Relaxed structures from a DFT study of interstitial N inside the layer in free-standing monolayer WSi2N4

They can include metastable forms and reference structures, such as a clean host or a free molecule. Learned potentials proposed many of the starting structures, and made any amorphous part.

A slab (N145Si72W36, charge -2, net moment 1 μB), relaxed in HSE06:
253
Lattice="17.3367 0 0 -8.6683 15.014 0 0 0 23" pbc="T T F"
N 5.604 13.412 7.721
N 8.842 13.411 7.73
Si 7.222 14.156 8.004
N 15.892 0.872 8.124
N 1.467 0.879 8.215
N 12.981 0.88 8.214
N -5.738 13.358 8.25
N 2.849 13.358 8.249
N 4.345 0.849 8.257
N 7.224 0.846 8.262
N 10.102 0.849 8.257
N 0.004 3.351 8.254
N 2.902 3.363 8.254
N 5.784 3.358 8.264
N 8.663 3.358 8.264
N 11.546 3.363 8.254
N 14.443 3.351 8.254
N -1.444 5.853 8.262
N 1.456 5.863 8.264
N 4.345 5.871 8.272
N 7.224 5.872 8.278
N 10.102 5.871 8.272
N 12.992 5.863 8.264
N -2.896 8.357 8.271
N 0.007 8.357 8.272
N 2.915 8.384 8.286
N 5.789 8.389 8.298
N 8.658 8.389 8.298
N 11.533 8.383 8.286
N -4.344 10.859 8.279
N -1.444 10.852 8.27
N 1.456 10.859 8.279
N 7.223 10.908 8.296
N -2.88 13.353 8.264
N -0.009 13.354 8.265
N 4.391 10.929 8.352
N 10.057 10.928 8.351
Si -7.223 14.194 8.612
Si 4.334 14.194 8.609
Si 0.006 1.666 8.728
Si 2.9 1.69 8.749
Si 11.547 1.69 8.749
Si 14.441 1.666 8.728
Si 5.783 1.686 8.764
Si 8.664 1.686 8.764
Si -1.445 4.18 8.757
Si 1.451 4.188 8.758
Si 4.341 4.199 8.767
Si 7.224 4.2 8.772
Si 10.106 4.199 8.767
Si 12.997 4.188 8.757
Si -2.894 6.687 8.768
Si 0.005 6.687 8.769
Si 2.903 6.71 8.774
Si 5.784 6.721 8.784
Si 8.663 6.721 8.784
Si 11.545 6.71 8.774
Si -4.347 9.195 8.78
Si -1.444 9.185 8.774
Si 1.458 9.196 8.78
Si 4.364 9.257 8.8
Si 7.224 9.261 8.796
Si 10.084 9.256 8.8
Si -5.805 11.7 8.782
Si -2.895 11.685 8.772
Si 0.006 11.685 8.772
Si 2.916 11.7 8.782
Si 5.893 11.913 8.842
Si 8.556 11.909 8.839
Si -4.323 14.19 8.765
Si -1.445 14.188 8.769
Si 1.434 14.19 8.765
N 7.215 13.284 9.434
N -7.275 14.128 10.41
N 4.388 14.129 10.408
N -0.015 1.623 10.46
N 14.465 1.621 10.46
N 2.885 1.665 10.477
N 5.78 1.67 10.493
N 8.669 1.672 10.493
N 11.559 1.665 10.476
N -1.446 4.161 10.485
N 1.443 4.165 10.486
N 4.337 4.175 10.496
N 7.222 4.178 10.501
N 10.112 4.172 10.496
N 13.005 4.168 10.486
N -2.889 6.669 10.498
N 0.001 6.671 10.498
N 2.888 6.677 10.505
N 5.779 6.679 10.515
N 8.67 6.682 10.515
N 11.557 6.677 10.505
N -4.331 9.175 10.511
N -1.446 9.174 10.504
N 1.444 9.172 10.511
N 4.335 9.174 10.533
N 7.222 9.189 10.54
N 10.113 9.172 10.533
N -5.773 11.675 10.52
N -2.887 11.674 10.503
N 0 11.676 10.503
N 2.881 11.676 10.52
N -4.326 14.175 10.493
N -1.446 14.182 10.499
N 1.438 14.172 10.493
N 5.785 11.649 10.602
N 8.664 11.654 10.6
N 7.221 13.936 10.634
W 5.776 0 11.734
W 8.671 0 11.734
W 1.434 2.482 11.711
W 4.328 2.497 11.727
W 7.224 2.503 11.736
W 10.119 2.496 11.727
W 13.013 2.482 11.709
W 15.892 2.472 11.708
W -0.002 4.992 11.728
W 2.885 4.997 11.734
W 5.777 5.004 11.743
W 8.67 5.004 11.743
W 11.562 4.997 11.734
W 14.449 4.992 11.727
W -4.33 7.501 11.745
W -1.445 7.5 11.74
W 1.441 7.501 11.745
W -2.887 10.005 11.746
W -0.002 10.005 11.746
W -4.33 12.508 11.744
W -1.444 12.51 11.741
W 1.441 12.508 11.745
W -5.795 14.996 11.701
W 2.907 14.995 11.701
W 5.779 14.958 11.724
W 8.667 14.958 11.724
W 4.329 7.501 11.758
W 7.223 7.505 11.762
W 10.119 7.501 11.758
W -5.772 10.002 11.76
W 2.882 10.003 11.761
W 5.762 9.988 11.792
W 8.685 9.989 11.792
W 4.328 12.493 11.761
W 10.119 12.494 11.76
W 7.223 12.421 11.924
N -0.005 1.645 12.95
N 14.454 1.643 12.949
N 2.875 1.651 12.953
N 5.774 1.665 12.972
N 8.675 1.668 12.972
N 11.569 1.652 12.952
N -1.446 4.146 12.958
N 1.438 4.148 12.963
N 4.33 4.162 12.974
N 7.222 4.167 12.981
N 10.119 4.158 12.974
N 13.011 4.15 12.962
N -2.886 6.655 12.978
N -0.002 6.658 12.978
N 2.879 6.659 12.987
N 5.775 6.661 12.996
N 8.673 6.663 12.995
N 11.566 6.659 12.986
N -4.322 9.166 12.993
N -1.446 9.168 12.986
N 1.435 9.163 12.993
N 4.313 9.155 13.017
N 7.222 9.153 13.024
N 10.135 9.154 13.017
N -5.764 11.672 13
N -2.885 11.673 12.984
N -0.002 11.676 12.985
N 2.872 11.672 13.001
N -7.22 14.17 12.972
N -4.344 14.184 12.967
N -1.446 14.183 12.975
N 1.456 14.182 12.967
N 4.332 14.172 12.973
N 7.221 14.163 13.024
N 5.721 11.625 13.07
N 8.728 11.627 13.069
Si -0.003 1.65 14.68
Si 2.885 1.655 14.682
Si 5.777 1.662 14.699
Si 8.67 1.662 14.699
Si 11.562 1.655 14.682
Si 14.451 1.651 14.68
Si -1.445 4.15 14.686
Si 1.441 4.152 14.69
Si 4.331 4.159 14.701
Si 7.224 4.163 14.708
Si 10.116 4.159 14.701
Si 13.006 4.152 14.69
Si -2.887 6.655 14.704
Si -0.003 6.655 14.704
Si 2.883 6.656 14.713
Si 5.776 6.661 14.722
Si 8.672 6.661 14.721
Si 11.564 6.656 14.713
Si -4.327 9.16 14.719
Si -1.445 9.162 14.712
Si 1.438 9.16 14.72
Si 4.323 9.159 14.743
Si 7.224 9.159 14.747
Si 10.124 9.159 14.743
Si -5.772 11.663 14.726
Si -2.887 11.669 14.71
Si -0.002 11.669 14.71
Si 2.883 11.663 14.728
Si -7.223 14.167 14.702
Si -4.337 14.173 14.695
Si -1.445 14.176 14.701
Si 1.447 14.173 14.695
Si 4.334 14.167 14.703
Si 7.224 14.164 14.741
Si 5.766 11.655 14.783
Si 8.681 11.655 14.782
N 1.442 0.824 15.196
N 4.33 0.828 15.2
N 7.224 0.83 15.207
N 10.117 0.828 15.2
N 13.005 0.825 15.196
N 15.892 0.829 15.216
N -0.002 3.317 15.193
N 2.886 3.32 15.197
N 5.777 3.328 15.211
N 8.67 3.328 15.211
N 11.562 3.32 15.197
N 14.449 3.317 15.193
N -1.445 5.815 15.206
N 1.439 5.816 15.211
N 4.329 5.823 15.22
N 7.224 5.827 15.226
N 10.119 5.823 15.22
N 13.008 5.816 15.21
N -2.884 8.321 15.222
N -0.005 8.321 15.222
N 2.876 8.319 15.237
N 5.772 8.324 15.247
N 8.675 8.325 15.247
N 11.572 8.319 15.236
N -4.324 10.83 15.229
N -1.445 10.832 15.22
N 1.434 10.83 15.229
N -5.776 13.339 15.216
N -2.89 13.342 15.207
N 0.001 13.342 15.207
N 2.886 13.339 15.217
N 4.311 10.822 15.278
N 7.224 10.825 15.279
N 10.136 10.822 15.277
N 5.77 13.338 15.251
N 8.677 13.338 15.25

A slab (N145Si72W36, charge +1), relaxed in rev-vdW-DF2:
253
Lattice="17.4433 0 0 -8.7216 15.1063 0 0 0 23" pbc="T T F"
N 16.026 0.901 7.908
N 8.794 13.428 7.905
N 1.479 0.854 8.04
N 4.377 0.843 8.074
N 7.28 0.842 8.087
N 10.187 0.842 8.097
N 13.098 0.845 8.099
N 0.014 3.392 8.06
N 2.918 3.37 8.074
N 5.823 3.363 8.084
N 8.728 3.36 8.091
N 11.635 3.36 8.095
N 14.543 3.375 8.081
N -1.447 5.891 8.081
N 1.464 5.892 8.081
N 4.369 5.884 8.087
N 7.274 5.88 8.091
N 10.18 5.878 8.092
N 13.087 5.881 8.088
N -2.899 8.398 8.085
N 0.009 8.403 8.086
N 2.916 8.403 8.091
N 5.822 8.401 8.096
N 8.727 8.397 8.095
N 11.637 8.394 8.088
N -4.344 10.908 8.081
N -1.441 10.914 8.086
N 1.465 10.918 8.095
N 4.373 10.92 8.107
N 7.28 10.922 8.099
N 10.195 10.907 8.08
N -5.777 13.423 8.06
N -2.888 13.429 8.081
N 0.014 13.431 8.091
N 2.922 13.434 8.107
N 5.829 13.437 8.088
Si 7.323 14.298 8.373
Si 0.02 1.707 8.495
Si 8.747 11.761 8.549
Si -7.234 14.271 8.494
Si 2.926 1.69 8.552
Si 5.827 1.684 8.573
Si 8.73 1.683 8.583
Si 11.636 1.685 8.591
Si 14.559 1.695 8.551
Si -1.445 4.216 8.562
Si 1.468 4.216 8.564
Si 4.371 4.205 8.573
Si 7.275 4.201 8.58
Si 10.179 4.2 8.585
Si 13.085 4.206 8.581
Si -2.903 6.722 8.576
Si 0.008 6.726 8.574
Si 2.917 6.725 8.578
Si 5.821 6.72 8.583
Si 8.726 6.716 8.585
Si 11.633 6.717 8.581
Si -4.352 9.232 8.576
Si -1.445 9.237 8.578
Si 1.462 9.239 8.583
Si 4.368 9.237 8.588
Si 7.277 9.236 8.59
Si 10.185 9.23 8.58
Si -5.794 11.748 8.562
Si -2.893 11.751 8.574
Si 0.01 11.753 8.583
Si 2.915 11.754 8.593
Si 5.828 11.752 8.594
Si -4.337 14.27 8.564
Si -1.44 14.271 8.578
Si 1.461 14.272 8.589
Si 4.37 14.278 8.595
N 7.599 13.699 10.158
N 6.94 14.84 10.161
N 0.007 1.7 10.265
N 2.911 1.681 10.301
N 5.815 1.68 10.319
N 8.718 1.68 10.33
N 11.615 1.685 10.338
N 14.486 1.751 10.326
N -1.456 4.211 10.313
N 1.456 4.202 10.311
N 4.362 4.197 10.319
N 7.267 4.196 10.327
N 10.171 4.199 10.331
N 13.071 4.214 10.328
N -2.908 6.72 10.323
N 0.001 6.719 10.321
N 2.907 6.714 10.325
N 5.813 6.711 10.33
N 8.721 6.71 10.331
N 11.629 6.715 10.328
N -4.357 9.23 10.323
N -1.451 9.234 10.324
N 1.454 9.233 10.329
N 4.355 9.223 10.335
N 7.266 9.217 10.337
N 10.184 9.214 10.328
N -5.803 11.741 10.312
N -2.903 11.749 10.321
N 2.905 11.749 10.34
N 8.759 11.672 10.325
N 0.001 11.75 10.329
N -7.247 14.263 10.265
N -4.355 14.267 10.311
N -1.454 14.268 10.325
N 1.442 14.268 10.335
N 5.803 11.715 10.351
N 4.325 14.276 10.351
W 0.001 0.001 11.498
W 1.449 2.517 11.544
W -5.818 15.104 11.544
W 5.811 0.001 11.572
W 8.71 0.001 11.585
W 11.595 0.003 11.596
W 14.428 0.061 11.639
W -1.462 2.545 11.558
W 4.357 2.516 11.566
W 7.262 2.518 11.579
W 10.163 2.523 11.587
W 13.057 2.551 11.586
W -2.912 5.046 11.576
W 0 5.04 11.568
W 2.906 5.033 11.572
W 5.811 5.031 11.579
W 8.717 5.034 11.583
W 11.622 5.044 11.585
W 4.356 7.544 11.585
W 7.266 7.541 11.586
W 10.178 7.544 11.585
W -4.36 7.555 11.58
W -1.454 7.556 11.577
W 1.452 7.552 11.578
W 5.8 10.041 11.595
W 8.737 10.034 11.585
W -5.808 10.063 11.576
W -2.906 10.071 11.577
W -0.002 10.071 11.581
W 2.902 10.066 11.589
W 7.266 12.466 11.637
W -7.25 12.569 11.557
W -4.357 12.588 11.568
W -1.456 12.589 11.578
W 1.446 12.588 11.589
W 4.35 12.583 11.593
N -0.02 1.663 12.784
N 2.893 1.671 12.805
N 5.804 1.677 12.826
N 8.71 1.68 12.837
N 11.611 1.689 12.844
N 14.527 1.738 12.845
N -1.454 4.201 12.819
N 1.449 4.185 12.814
N 4.354 4.189 12.826
N 7.262 4.193 12.834
N 10.168 4.2 12.839
N 13.076 4.215 12.841
N -2.907 6.717 12.833
N -0.002 6.711 12.827
N 2.901 6.705 12.832
N 5.81 6.704 12.837
N 8.72 6.708 12.839
N 11.631 6.716 12.839
N -4.359 9.232 12.832
N -1.455 9.232 12.832
N 1.448 9.227 12.836
N 4.348 9.216 12.846
N 7.268 9.212 12.843
N 10.187 9.218 12.84
N -5.811 11.748 12.819
N -0.007 11.748 12.836
N 2.9 11.746 12.845
N 8.768 11.714 12.844
N -2.911 11.75 12.827
N -7.292 14.26 12.784
N -4.373 14.27 12.813
N -1.465 14.267 12.832
N 1.433 14.265 12.846
N 7.254 14.26 12.779
N 5.782 11.713 12.861
N 4.312 14.258 12.862
Si -0.011 1.67 14.543
Si -7.281 14.263 14.543
Si 7.258 14.262 14.539
Si 2.899 1.674 14.553
Si 5.806 1.677 14.572
Si 8.712 1.678 14.583
Si 11.616 1.683 14.589
Si 14.525 1.689 14.595
Si -1.46 4.196 14.571
Si 1.448 4.188 14.56
Si 4.355 4.191 14.572
Si 7.262 4.193 14.58
Si 10.169 4.197 14.585
Si 13.075 4.203 14.588
Si -2.911 6.715 14.579
Si -0.004 6.71 14.573
Si 2.9 6.706 14.578
Si 5.809 6.707 14.583
Si 8.718 6.709 14.585
Si 11.627 6.714 14.586
Si -4.363 9.23 14.579
Si -1.458 9.23 14.578
Si 1.446 9.226 14.583
Si 4.351 9.222 14.593
Si 7.265 9.22 14.589
Si 10.177 9.223 14.588
Si -5.818 11.745 14.57
Si -2.914 11.749 14.573
Si -0.01 11.747 14.583
Si 2.896 11.743 14.594
Si 5.802 11.736 14.606
Si 8.724 11.736 14.594
Si -4.371 14.268 14.56
Si -1.465 14.267 14.578
Si 1.44 14.265 14.594
Si 4.342 14.264 14.606
N 1.439 0.832 15.027
N 15.981 0.832 15.037
N -0.008 3.342 15.038
N -5.832 13.43 15.038
N 8.71 13.426 15.037
N 4.347 0.837 15.053
N 7.256 0.838 15.069
N 10.165 0.839 15.079
N 13.075 0.843 15.078
N 2.898 3.347 15.053
N 5.806 3.353 15.067
N 8.715 3.356 15.075
N 11.624 3.36 15.079
N 14.532 3.365 15.08
N -1.457 5.87 15.064
N 1.446 5.862 15.061
N 4.353 5.866 15.069
N 7.263 5.871 15.075
N 10.173 5.874 15.077
N 13.081 5.878 15.078
N -2.91 8.392 15.071
N -0.007 8.386 15.07
N 2.897 8.382 15.076
N 5.808 8.385 15.079
N 8.722 8.388 15.078
N 11.63 8.391 15.078
N -4.367 10.911 15.063
N -1.464 10.908 15.07
N 1.442 10.904 15.076
N 4.348 10.901 15.094
N 7.267 10.903 15.077
N 10.179 10.904 15.079
N -2.923 13.428 15.061
N -0.015 13.425 15.077
N 2.892 13.422 15.095
N 5.811 13.427 15.058

A slab (N145Si72W36, net moment 1 μB), relaxed in rev-vdW-DF2:
253
Lattice="17.4433 0 0 -8.7216 15.1063 0 0 0 23" pbc="T T F"
N 8.877 13.438 7.739
N 5.681 13.436 7.817
N 15.986 0.898 8.045
Si 7.278 14.271 7.954
N 4.366 0.846 8.217
N 7.268 0.845 8.22
N 10.17 0.846 8.217
N 1.464 0.866 8.184
N 13.071 0.862 8.186
N 0.002 3.368 8.222
N 2.913 3.371 8.216
N 5.817 3.368 8.22
N 8.719 3.368 8.22
N 11.623 3.372 8.216
N 14.531 3.369 8.221
N -1.455 5.883 8.223
N 1.458 5.887 8.222
N 4.367 5.891 8.225
N 7.269 5.892 8.228
N 10.169 5.892 8.227
N 13.074 5.89 8.224
N -2.913 8.401 8.228
N 0.001 8.4 8.226
N 2.918 8.412 8.233
N 5.82 8.418 8.24
N 8.716 8.419 8.242
N 11.611 8.419 8.238
N -4.371 10.919 8.234
N -1.456 10.914 8.226
N 1.457 10.917 8.231
N 7.266 10.945 8.229
N -5.786 13.433 8.218
N -2.902 13.432 8.223
N -0.006 13.431 8.222
N 2.882 13.433 8.219
N 4.383 10.945 8.268
N 10.134 10.96 8.286
Si -7.267 14.274 8.605
Si 4.357 14.276 8.625
Si 0.003 1.679 8.686
Si 2.914 1.691 8.705
Si 5.817 1.688 8.714
Si 8.719 1.688 8.714
Si 11.621 1.691 8.705
Si 14.531 1.68 8.685
Si -1.455 4.204 8.715
Si 1.458 4.207 8.713
Si 4.365 4.211 8.716
Si 7.268 4.212 8.718
Si 10.171 4.212 8.716
Si 13.077 4.21 8.714
Si -2.911 6.723 8.72
Si 0.001 6.722 8.719
Si 2.913 6.731 8.721
Si 5.818 6.737 8.726
Si 8.719 6.739 8.727
Si 11.62 6.736 8.723
Si -4.37 9.243 8.728
Si -1.456 9.237 8.722
Si 1.457 9.24 8.725
Si 4.372 9.264 8.737
Si 7.269 9.275 8.733
Si 10.157 9.277 8.742
Si -5.831 11.761 8.732
Si -2.912 11.753 8.722
Si 0 11.753 8.721
Si 2.913 11.759 8.728
Si 5.852 11.845 8.72
Si 8.655 11.889 8.744
Si -4.351 14.273 8.719
Si -1.454 14.272 8.719
Si 1.444 14.273 8.718
N 7.364 13.582 9.467
N -0.023 1.637 10.437
N 14.56 1.639 10.436
N 2.902 1.674 10.448
N 11.635 1.674 10.448
N -7.326 14.234 10.403
N 4.414 14.239 10.41
N 5.814 1.679 10.458
N 8.723 1.68 10.458
N -1.453 4.187 10.459
N 1.453 4.194 10.456
N 4.361 4.197 10.46
N 7.268 4.2 10.462
N 10.176 4.198 10.46
N 13.084 4.194 10.457
N -2.907 6.712 10.464
N 0 6.712 10.463
N 2.907 6.715 10.466
N 5.815 6.719 10.471
N 8.722 6.719 10.472
N 11.629 6.716 10.468
N -4.361 9.231 10.473
N -1.454 9.23 10.467
N 1.454 9.231 10.469
N 4.361 9.231 10.481
N 7.27 9.244 10.484
N 10.175 9.231 10.488
N -5.814 11.749 10.481
N -2.907 11.748 10.467
N 0 11.748 10.466
N 2.907 11.749 10.475
N 5.833 11.77 10.507
N 8.709 11.754 10.531
N -4.357 14.263 10.461
N -1.453 14.268 10.463
N 1.452 14.264 10.46
N 7.278 14.08 10.657
W 5.813 0 11.712
W 8.724 0 11.712
W 1.446 2.507 11.697
W 4.357 2.513 11.707
W 7.268 2.518 11.712
W 10.18 2.514 11.707
W 13.092 2.507 11.697
W 15.99 2.499 11.703
W -0.001 5.028 11.71
W 2.905 5.03 11.712
W 5.814 5.034 11.716
W 8.723 5.034 11.717
W 11.632 5.031 11.713
W 14.538 5.028 11.711
W -4.358 7.549 11.721
W -1.453 7.549 11.717
W 1.452 7.549 11.718
W 4.358 7.549 11.725
W 10.179 7.549 11.729
W 7.268 7.553 11.727
W -5.81 10.067 11.732
W -2.906 10.068 11.721
W -0.001 10.068 11.72
W 2.904 10.067 11.727
W 5.806 10.062 11.739
W 8.733 10.057 11.749
W -4.359 12.587 11.722
W -1.453 12.588 11.717
W 1.453 12.587 11.719
W 4.362 12.58 11.729
W 10.177 12.579 11.736
W -8.71 15.088 11.747
W -5.827 15.093 11.69
W 2.921 15.095 11.691
W 5.81 15.088 11.738
W 7.271 12.511 11.895
N 0.002 1.675 12.967
N 2.899 1.667 12.95
N 5.811 1.678 12.962
N 8.726 1.678 12.962
N 11.639 1.667 12.951
N 14.538 1.673 12.965
N -1.453 4.182 12.959
N 1.451 4.183 12.958
N 4.358 4.189 12.963
N 7.268 4.193 12.968
N 10.179 4.189 12.964
N 13.087 4.183 12.959
N -2.905 6.705 12.969
N -0.001 6.705 12.968
N 2.903 6.705 12.971
N 5.813 6.708 12.975
N 8.722 6.707 12.977
N 11.634 6.704 12.973
N -4.354 9.225 12.978
N -1.453 9.227 12.972
N 1.449 9.226 12.975
N 4.351 9.221 12.987
N 7.266 9.219 12.993
N 10.189 9.219 12.994
N -5.804 11.746 12.986
N -2.904 11.748 12.972
N -0.001 11.748 12.97
N 2.9 11.746 12.98
N 5.762 11.708 13.038
N 8.774 11.707 13.047
N -7.258 14.264 12.979
N -4.369 14.271 12.961
N -1.453 14.269 12.965
N 1.463 14.27 12.96
N 4.357 14.264 12.973
N 7.27 14.262 13.036
Si 0 1.673 14.715
Si 2.906 1.671 14.697
Si 5.814 1.675 14.706
Si 8.723 1.675 14.706
Si 11.632 1.671 14.697
Si 14.539 1.672 14.713
Si -1.453 4.188 14.704
Si 1.453 4.187 14.703
Si 4.36 4.189 14.707
Si 7.268 4.191 14.711
Si 10.177 4.189 14.708
Si 13.085 4.187 14.703
Si -2.905 6.704 14.712
Si -0.001 6.704 14.711
Si 2.904 6.704 14.714
Si 5.813 6.706 14.719
Si 8.723 6.706 14.72
Si 11.633 6.703 14.716
Si -4.355 9.222 14.722
Si -1.453 9.224 14.716
Si 1.45 9.222 14.719
Si 4.353 9.221 14.732
Si 7.268 9.221 14.736
Si 10.184 9.221 14.738
Si -5.807 11.739 14.73
Si -2.904 11.744 14.715
Si -0.001 11.744 14.713
Si 2.902 11.739 14.725
Si -7.263 14.259 14.727
Si -4.36 14.263 14.705
Si -1.453 14.265 14.707
Si 1.455 14.263 14.704
Si 4.359 14.259 14.722
Si 5.802 11.732 14.775
Si 8.735 11.732 14.782
Si 7.269 14.259 14.768
N 1.455 0.835 15.207
N 4.359 0.836 15.199
N 7.269 0.838 15.203
N 10.178 0.836 15.199
N 13.083 0.834 15.204
N 15.991 0.843 15.233
N 2.906 3.347 15.197
N 11.631 3.347 15.198
N 0 3.351 15.205
N 5.814 3.352 15.206
N 8.723 3.352 15.206
N 14.537 3.35 15.203
N -1.453 5.863 15.206
N 1.452 5.862 15.206
N 4.358 5.865 15.21
N 7.268 5.868 15.215
N 10.178 5.865 15.211
N 13.086 5.861 15.207
N -2.902 8.381 15.215
N -0.002 8.381 15.213
N 2.899 8.378 15.219
N 5.81 8.382 15.226
N 8.725 8.382 15.227
N 11.639 8.378 15.224
N -4.351 10.901 15.22
N -1.452 10.904 15.212
N 1.447 10.902 15.216
N -5.808 13.422 15.218
N -2.906 13.426 15.204
N 0.001 13.426 15.203
N 2.904 13.422 15.213
N 5.806 13.42 15.249
N 4.342 10.893 15.255
N 7.268 10.897 15.256
N 10.196 10.893 15.261
N 8.732 13.421 15.253

A slab (N145Si72W36, charge -1), relaxed in r2SCAN+rVV10:
253
Lattice="17.354 0 0 -8.677 15.029 0 0 0 23" pbc="T T F"
N 5.608 13.422 7.717
N 8.854 13.422 7.716
Si 7.231 14.169 7.988
N 15.908 0.87 8.121
N 1.468 0.879 8.209
N 12.994 0.879 8.208
N 0.004 3.353 8.249
N 2.904 3.366 8.249
N 11.557 3.366 8.249
N 14.458 3.353 8.249
N -5.743 13.371 8.245
N 2.851 13.371 8.244
N 4.35 0.849 8.252
N 7.231 0.847 8.256
N 10.112 0.849 8.252
N 5.789 3.361 8.258
N 8.672 3.361 8.258
N -1.446 5.858 8.256
N 1.457 5.868 8.258
N 4.349 5.876 8.266
N 7.231 5.877 8.272
N 10.112 5.876 8.266
N 13.005 5.868 8.258
N -2.899 8.364 8.265
N 0.006 8.364 8.265
N 2.917 8.391 8.28
N 5.794 8.396 8.292
N 8.667 8.396 8.292
N 11.545 8.391 8.28
N -4.348 10.869 8.273
N -1.446 10.862 8.264
N 1.456 10.869 8.273
N 4.393 10.937 8.344
N 7.231 10.917 8.29
N 10.068 10.937 8.344
N -2.883 13.367 8.259
N -0.009 13.367 8.259
Si -7.231 14.207 8.595
Si 4.339 14.207 8.595
Si 0.006 1.665 8.716
Si 2.903 1.691 8.736
Si 5.788 1.687 8.75
Si 8.673 1.687 8.75
Si 11.559 1.691 8.736
Si 14.455 1.666 8.716
Si -1.446 4.183 8.743
Si 1.452 4.191 8.744
Si 13.01 4.191 8.744
Si 4.345 4.203 8.753
Si 7.231 4.204 8.757
Si 10.116 4.203 8.753
Si -2.896 6.693 8.754
Si 0.004 6.693 8.754
Si 2.905 6.715 8.76
Si 5.79 6.726 8.77
Si 8.672 6.726 8.77
Si 11.556 6.715 8.76
Si -4.351 9.204 8.765
Si -1.446 9.194 8.759
Si 1.458 9.204 8.765
Si 4.367 9.263 8.785
Si 7.231 9.268 8.781
Si 10.094 9.264 8.785
Si -5.809 11.711 8.768
Si -2.897 11.697 8.758
Si 0.005 11.697 8.758
Si 2.917 11.711 8.768
Si 5.893 11.918 8.826
Si 8.568 11.918 8.825
Si -4.328 14.203 8.751
Si -1.446 14.202 8.756
Si 1.435 14.203 8.751
N 7.231 13.3 9.423
N -7.282 14.145 10.4
N 4.39 14.145 10.4
N -0.017 1.626 10.451
N 14.479 1.626 10.451
N 2.889 1.666 10.468
N 5.785 1.673 10.483
N 8.676 1.673 10.483
N 11.572 1.666 10.467
N -1.446 4.164 10.476
N 1.445 4.171 10.476
N 4.339 4.179 10.486
N 7.231 4.182 10.491
N 10.122 4.179 10.486
N 13.017 4.171 10.476
N -2.892 6.677 10.487
N 0 6.677 10.487
N 2.892 6.682 10.495
N 5.785 6.688 10.505
N 8.677 6.688 10.505
N 11.57 6.682 10.495
N -4.337 9.183 10.501
N -1.446 9.182 10.493
N 1.445 9.183 10.501
N 4.337 9.183 10.523
N 7.231 9.197 10.529
N 10.125 9.183 10.523
N -5.776 11.687 10.51
N -2.89 11.687 10.493
N -0.002 11.687 10.493
N 2.884 11.687 10.51
N -4.332 14.189 10.484
N -1.446 14.196 10.489
N 1.44 14.189 10.484
N 5.788 11.663 10.59
N 8.674 11.663 10.59
N 7.231 13.956 10.625
W 5.782 0.001 11.735
W 8.68 0.001 11.735
W 1.436 2.486 11.712
W 4.333 2.499 11.728
W 7.231 2.506 11.736
W 10.129 2.499 11.728
W 13.026 2.486 11.712
W 15.908 2.475 11.71
W -0.002 4.997 11.728
W 2.888 5.002 11.734
W 5.783 5.009 11.743
W 8.679 5.009 11.743
W 11.574 5.002 11.734
W 14.464 4.997 11.728
W -4.334 7.508 11.745
W -1.446 7.507 11.74
W 1.442 7.508 11.745
W -2.89 10.015 11.746
W -0.002 10.015 11.746
W -4.335 12.521 11.746
W -1.446 12.523 11.741
W 1.442 12.521 11.745
W -5.801 15.011 11.703
W 2.908 15.011 11.703
W 5.784 14.975 11.725
W 8.678 14.975 11.725
W 4.333 7.508 11.758
W 7.231 7.513 11.762
W 10.129 7.508 11.758
W -5.777 10.013 11.761
W 2.885 10.013 11.761
W 5.768 9.999 11.791
W 8.694 9.999 11.791
W 4.333 12.506 11.761
W 10.129 12.507 11.761
W 7.231 12.435 11.921
N -0.006 1.648 12.962
N 14.468 1.648 12.962
N 2.88 1.654 12.964
N 5.78 1.669 12.983
N 8.682 1.669 12.983
N 11.582 1.654 12.964
N -1.446 4.151 12.97
N 1.44 4.155 12.974
N 4.333 4.165 12.985
N 7.231 4.17 12.992
N 10.129 4.165 12.985
N 13.022 4.155 12.974
N -2.889 6.664 12.988
N -0.004 6.664 12.988
N 2.883 6.665 12.997
N 5.781 6.669 13.006
N 8.681 6.669 13.006
N 11.579 6.665 12.997
N -4.328 9.174 13.003
N -1.446 9.175 12.996
N 1.436 9.174 13.003
N 4.317 9.164 13.027
N 7.231 9.162 13.034
N 10.145 9.165 13.027
N -5.769 11.683 13.011
N -2.888 11.686 12.995
N -0.004 11.687 12.995
N 2.877 11.683 13.011
N -7.227 14.186 12.983
N -4.349 14.198 12.979
N -1.446 14.197 12.986
N 1.457 14.198 12.979
N 4.335 14.186 12.983
N 7.231 14.176 13.035
N 5.729 11.64 13.078
N 8.732 11.64 13.078
Si -0.003 1.653 14.696
Si 2.888 1.657 14.698
Si 5.783 1.664 14.714
Si 8.679 1.664 14.714
Si 11.574 1.657 14.698
Si 14.465 1.653 14.696
Si -1.446 4.155 14.702
Si 1.442 4.157 14.706
Si 4.335 4.164 14.716
Si 7.231 4.168 14.723
Si 10.126 4.163 14.716
Si 13.019 4.157 14.706
Si -2.889 6.662 14.719
Si -0.003 6.662 14.719
Si 2.886 6.663 14.728
Si 5.782 6.669 14.736
Si 8.68 6.669 14.736
Si 11.576 6.663 14.727
Si -4.332 9.17 14.734
Si -1.446 9.171 14.727
Si 1.439 9.17 14.734
Si -5.778 11.675 14.741
Si -2.89 11.681 14.725
Si -0.002 11.68 14.725
Si 2.885 11.675 14.741
Si -7.23 14.182 14.718
Si -4.341 14.188 14.71
Si -1.446 14.19 14.716
Si 1.449 14.188 14.71
Si 4.338 14.182 14.718
Si 4.327 9.169 14.757
Si 7.231 9.169 14.76
Si 10.135 9.169 14.757
Si 5.772 11.667 14.795
Si 8.69 11.667 14.795
Si 7.231 14.179 14.756
N 1.444 0.826 15.204
N 4.335 0.829 15.207
N 7.231 0.832 15.214
N 10.127 0.829 15.207
N 13.018 0.826 15.204
N 15.908 0.83 15.223
N -0.001 3.321 15.2
N 2.889 3.324 15.204
N 5.783 3.332 15.218
N 8.679 3.332 15.218
N 11.573 3.324 15.204
N 14.463 3.321 15.2
N -1.446 5.821 15.213
N 1.44 5.823 15.217
N 4.333 5.829 15.226
N 7.231 5.834 15.232
N 10.129 5.829 15.226
N 13.021 5.823 15.217
N -2.887 8.33 15.228
N -0.005 8.33 15.228
N 2.878 8.328 15.243
N 11.583 8.328 15.242
N -4.328 10.841 15.235
N -1.446 10.843 15.227
N 1.436 10.841 15.235
N -5.782 13.353 15.223
N -2.893 13.355 15.214
N 0.001 13.355 15.214
N 2.889 13.353 15.223
N 5.778 8.334 15.253
N 8.684 8.334 15.253
N 4.316 10.833 15.282
N 7.231 10.837 15.284
N 10.146 10.833 15.282
N 5.776 13.351 15.256
N 8.685 13.351 15.256
